Relaxed structures from a DFT study of gaseous RuOF4; name: tetrafluorooxoruthenium

They can include metastable forms and fragments. An ion may have rearranged or come apart. Learned potentials proposed many of the starting structures.

The cation of RuOF4 (4 F, 1 O and 1 Ru atoms, charge +1, doublet), relaxed in ωB97X-D3(BJ):
6
pbc="F F F"
Ru -0.019 -0.037 -0.085
O -0.334 -0.655 -1.505
F -0.757 -1.101 1.134
F 1.52 -0.732 0.475
F 0.932 1.444 -0.345
F -1.341 1.08 0.325

The anion of RuOF4 (4 F, 1 O and 1 Ru atoms, charge -1, doublet), relaxed in ωB97X-D3(BJ):
6
pbc="F F F"
Ru -0.015 -0.024 -0.058
O -0.398 -0.632 -1.53
F -0.531 -1.039 1.406
F 1.723 -0.889 0.062
F 0.882 1.598 -0.051
F -1.662 0.985 0.171
